Relaxed structures from a DFT study of one In atom on free-standing monolayer 1T-TiS2 with one S vacancy in the upper face

They can include metastable forms and reference structures, such as a clean host or a free molecule. Learned potentials proposed many of the starting structures, and made any amorphous part.

A slab (InS31Ti16, net moment 1 μB), relaxed in r2SCAN+rVV10:
48
Lattice="13.645 0 0 -6.8225 11.8169 0 0 0 17" pbc="T T F"
S 10.075 2.071 6.336
S 6.83 7.693 6.336
S 3.572 2.063 6.36
S 0.013 1.933 6.479
S 6.818 2.007 6.48
S -1.707 4.944 6.485
S 1.727 4.944 6.486
S 5.146 4.905 6.482
S 8.508 4.915 6.478
S -3.396 7.871 6.488
S 0.004 7.882 6.492
S 3.415 7.864 6.479
S -1.678 10.841 6.489
S 1.692 10.844 6.48
S -5.144 10.864 6.481
S 5.179 10.869 6.502
Ti 1.996 1.152 7.623
Ti 11.678 1.171 7.576
Ti 6.853 9.531 7.578
Ti 3.384 9.836 7.809
Ti 5.221 0.988 7.931
Ti 8.436 1.012 7.902
Ti 0.005 3.931 7.856
Ti 3.46 4.03 7.928
Ti 10.191 4.031 7.909
Ti 5.093 6.804 7.902
Ti 8.585 6.813 7.912
Ti -1.693 6.903 7.895
Ti 1.685 6.894 7.896
Ti -0.012 9.839 7.902
Ti -3.414 9.86 7.862
Ti 6.826 3.942 7.972
S 3.337 0.048 9.229
S 10.325 0.036 9.235
S 1.707 2.873 9.225
S 11.959 2.857 9.224
S 5.191 8.927 9.234
S 8.45 8.932 9.227
S 5.123 2.962 9.34
S 8.542 2.957 9.331
S -3.374 5.932 9.348
S 0.008 5.888 9.299
S 3.392 5.935 9.344
S 6.828 5.923 9.331
S -1.723 8.883 9.303
S 1.746 8.886 9.29
S 0.011 11.788 9.346
In 5.862 11.268 10.664

A slab (InS31Ti16, net moment 1 μB), relaxed in r2SCAN+rVV10:
48
Lattice="13.645 0 0 -6.8225 11.8169 0 0 0 17" pbc="T T F"
S 3.484 2.013 6.017
S 10.022 2.017 6.033
S 6.756 7.675 6.034
S 6.754 1.96 6.129
S 5.071 4.875 6.132
S 8.445 4.879 6.144
S -0.074 1.874 6.208
S -1.794 4.911 6.164
S 1.624 4.899 6.161
S -3.467 7.811 6.167
S -0.08 7.834 6.178
S 3.328 7.831 6.164
S -5.236 10.817 6.207
S -1.768 10.775 6.163
S 1.62 10.785 6.164
S 5.094 10.821 6.199
Ti 1.918 1.106 7.302
Ti 11.577 1.109 7.33
Ti 6.751 9.477 7.331
Ti 5.153 0.925 7.545
Ti -0.134 3.916 7.518
Ti 3.372 4.002 7.542
Ti -3.496 9.746 7.524
Ti 8.358 0.941 7.574
Ti 6.787 3.919 7.59
Ti 10.11 3.976 7.607
Ti 4.994 6.776 7.576
Ti 8.497 6.771 7.61
Ti -1.76 6.864 7.626
Ti 1.627 6.882 7.564
Ti -0.053 9.795 7.571
Ti 3.375 9.833 7.561
S 10.215 0.005 8.92
S 1.626 2.841 8.914
S 11.861 2.844 8.92
S 5.11 8.848 8.919
S 8.391 8.854 8.923
S -3.552 11.808 8.918
S 5.055 2.922 8.981
S 8.446 2.917 8.998
S -0.069 5.84 8.986
S 3.314 5.875 9.015
S 6.746 5.861 8.998
S 10.184 5.882 9.044
S -1.802 8.838 8.991
S 1.652 8.831 8.983
S -0.079 11.749 9.019
In 3.335 1.929 10.983

A slab (InS31Ti16, net moment 1 μB), relaxed in r2SCAN+rVV10:
48
Lattice="13.645 0 0 -6.8225 11.8169 0 0 0 17" pbc="T T F"
In 1.564 0.907 6.041
S 3.499 2.022 8.018
S 10.096 2.051 7.959
S 6.823 7.72 7.961
S 6.802 1.986 8.073
S -1.699 4.933 8.108
S 1.696 4.919 8.108
S 5.119 4.903 8.075
S 8.507 4.914 8.078
S -3.402 7.883 8.11
S -0.006 7.876 8.085
S 3.396 7.86 8.069
S -1.715 10.827 8.11
S 1.68 10.83 8.068
S 5.165 10.862 8.109
S 0.039 1.899 8.22
S -5.16 10.904 8.22
Ti 11.626 1.131 9.278
Ti 6.793 9.508 9.278
Ti 8.418 0.986 9.5
Ti 2.019 1.165 9.476
Ti 6.818 3.936 9.545
Ti 3.443 4.043 9.549
Ti 10.181 4.018 9.524
Ti 5.061 6.803 9.502
Ti 8.567 6.812 9.527
Ti -1.71 6.892 9.496
Ti 1.701 6.924 9.479
Ti 0.022 9.836 9.484
Ti 3.425 9.86 9.453
Ti 5.222 0.964 9.55
Ti -0.003 3.987 9.55
Ti -3.371 9.822 9.554
S 10.274 0.026 10.839
S 11.928 2.873 10.846
S 5.158 8.889 10.838
S 8.449 8.898 10.849
S 1.704 2.946 10.947
S 5.117 2.958 10.924
S 8.517 2.952 10.921
S -0.001 5.921 10.925
S 6.812 5.904 10.922
S -1.698 8.859 10.928
S 1.725 8.875 10.891
S 3.4 0.007 10.95
S -3.389 5.922 10.959
S 3.381 5.951 10.955
S 0.02 11.77 10.958

A slab (InS31Ti16, net moment 1 μB), relaxed in r2SCAN+rVV10:
48
Lattice="13.645 0 0 -6.8225 11.8169 0 0 0 17" pbc="T T F"
In 13.641 0.005 6.047
S 3.542 2.048 7.971
S 10.098 2.048 7.97
S 6.821 7.725 7.972
S 6.819 1.993 8.074
S -1.707 4.935 8.086
S 1.705 4.932 8.087
S 5.131 4.915 8.077
S 8.507 4.915 8.075
S -3.404 7.874 8.089
S -0.001 7.879 8.078
S 3.403 7.874 8.087
S -1.699 10.828 8.088
S 1.694 10.828 8.086
S -0.002 1.91 8.157
S -5.17 10.863 8.155
S 5.168 10.864 8.157
Ti 2.011 1.159 9.311
Ti 11.63 1.163 9.311
Ti 6.824 9.496 9.311
Ti 5.215 0.987 9.526
Ti 8.425 0.987 9.523
Ti 6.823 3.938 9.546
Ti -0.005 3.986 9.517
Ti 3.459 4.024 9.526
Ti 10.181 4.028 9.523
Ti 5.068 6.809 9.526
Ti 8.576 6.806 9.528
Ti -1.706 6.894 9.472
Ti 1.699 6.897 9.464
Ti -3.371 9.823 9.52
Ti -0.001 9.849 9.472
Ti 3.368 9.827 9.516
S 3.359 0.028 10.861
S 10.28 0.029 10.859
S 1.703 2.9 10.858
S 11.937 2.901 10.86
S 5.118 2.959 10.929
S 8.521 2.958 10.928
S -0.001 5.908 10.905
S 3.375 5.929 10.949
S 6.819 5.904 10.929
S -1.709 8.864 10.908
S 1.705 8.863 10.905
S 5.162 8.892 10.857
S 8.478 8.894 10.861
S -3.376 5.931 10.953
S -0.002 11.775 10.952

A slab (InS31Ti16, net moment 1 μB), relaxed in r2SCAN+rVV10:
48
Lattice="13.645 0 0 -6.8225 11.8169 0 0 0 17" pbc="T T F"
S 3.591 2.109 6.844
S 10.052 2.11 6.842
S -0.001 1.904 6.907
S -1.723 4.953 6.941
S 1.719 4.955 6.942
S -0.001 7.905 6.946
S -4.96 10.859 6.932
S 4.958 10.857 6.928
S 6.822 2.109 7.025
S -3.412 7.921 7.045
S 3.409 7.921 7.045
S -1.638 10.914 6.976
S 1.637 10.912 6.975
S 5.168 5.023 7.134
S 8.477 5.024 7.132
S 6.82 8.141 7.754
Ti 1.991 1.102 8.059
Ti 11.652 1.098 8.052
Ti -0.004 3.865 8.285
Ti 8.435 1.066 8.449
Ti 3.392 4.026 8.395
Ti 10.251 4.022 8.397
Ti -1.62 6.901 8.376
Ti 1.61 6.898 8.377
Ti -0.001 9.884 8.422
Ti -3.268 9.964 8.355
Ti 3.264 9.965 8.355
Ti 5.213 1.066 8.452
Ti 4.852 6.889 8.534
Ti 8.783 6.888 8.535
Ti 6.822 3.957 8.575
In 6.821 10.761 8.798
S 3.35 0.095 9.738
S 10.295 0.095 9.738
S 1.676 2.87 9.676
S 11.963 2.87 9.675
S -0.003 5.854 9.774
S -1.634 8.873 9.794
S 1.629 8.875 9.792
S 6.819 0.015 9.863
S 5.073 2.986 9.875
S 8.57 2.985 9.876
S -3.263 5.868 9.914
S 3.258 5.868 9.914
S 6.825 5.91 10.101
Ti 6.82 8.181 10.086
S -4.688 8.88 10.158
S 4.683 8.877 10.158

A slab (InS31Ti16, net moment 1 μB), relaxed in r2SCAN+rVV10:
48
Lattice="13.645 0 0 -6.8225 11.8169 0 0 0 17" pbc="T T F"
In 6.818 10.012 6.041
S 3.548 2.048 7.961
S 10.093 2.048 7.958
S 6.821 7.775 8.017
S -0.002 1.913 8.109
S 6.82 1.993 8.079
S -1.716 4.946 8.067
S 1.714 4.945 8.068
S 5.136 4.932 8.075
S 8.503 4.932 8.073
S -3.412 7.888 8.109
S -0.002 7.883 8.085
S 3.411 7.888 8.107
S -1.705 10.822 8.109
S 1.7 10.822 8.108
S -5.201 10.834 8.22
S 5.198 10.835 8.22
Ti 1.986 1.179 9.278
Ti 11.654 1.182 9.277
Ti 5.206 0.991 9.527
Ti 8.433 0.992 9.524
Ti -0.004 3.92 9.453
Ti 6.822 3.944 9.547
Ti 3.461 4.032 9.502
Ti 10.178 4.035 9.5
Ti 5.043 6.814 9.549
Ti 8.599 6.812 9.55
Ti -1.684 6.88 9.481
Ti 1.676 6.881 9.477
Ti 6.823 9.484 9.476
Ti 3.366 9.825 9.549
Ti -0.002 9.852 9.497
Ti -3.369 9.824 9.553
S 3.341 0.051 10.848
S 10.299 0.051 10.846
S 1.703 2.906 10.838
S 11.937 2.906 10.839
S 5.115 2.965 10.922
S 8.525 2.964 10.921
S -0.001 5.886 10.89
S 6.819 5.906 10.924
S -1.699 8.857 10.927
S 1.695 8.857 10.925
S 5.123 8.868 10.947
S 8.517 8.868 10.95
S -3.361 5.914 10.957
S 3.359 5.913 10.955
S -0.001 11.79 10.959

A slab (InS31Ti16, net moment 1 μB), relaxed in r2SCAN+rVV10:
48
Lattice="13.645 0 0 -6.8225 11.8169 0 0 0 17" pbc="T T F"
S 3.575 2.047 6.332
S 10.067 2.048 6.332
S 6.822 7.688 6.356
S -0.001 1.89 6.498
S 6.82 1.984 6.473
S -1.722 4.923 6.475
S 1.719 4.921 6.474
S 5.147 4.901 6.477
S 8.494 4.902 6.474
S -3.405 7.843 6.484
S 3.404 7.843 6.481
S -0.001 7.866 6.487
S -5.157 10.832 6.477
S -1.692 10.816 6.483
S 1.688 10.816 6.481
S 5.154 10.832 6.474
Ti 1.995 1.11 7.574
Ti 11.647 1.111 7.571
Ti 6.823 9.507 7.621
Ti -0.003 3.963 7.806
Ti 5.214 0.968 7.907
Ti 8.427 0.968 7.904
Ti 3.476 3.998 7.897
Ti 10.165 3.998 7.897
Ti 5.063 6.799 7.923
Ti 8.577 6.794 7.926
Ti -1.705 6.901 7.896
Ti 1.696 6.904 7.891
Ti -3.425 9.837 7.859
Ti -0.002 9.825 7.89
Ti 3.421 9.841 7.854
Ti 6.822 3.927 7.966
S 3.313 0.026 9.223
S 10.328 0.025 9.22
S 11.953 2.85 9.229
S 1.688 2.851 9.229
S 5.188 8.894 9.222
S 8.451 8.895 9.226
S 5.108 2.936 9.326
S 8.532 2.934 9.326
S -3.38 5.906 9.341
S 0 5.855 9.285
S 3.379 5.905 9.339
S 6.82 5.892 9.335
S -1.731 8.86 9.298
S 1.727 8.859 9.295
S -0.002 11.766 9.344
In -0.006 1.108 10.668
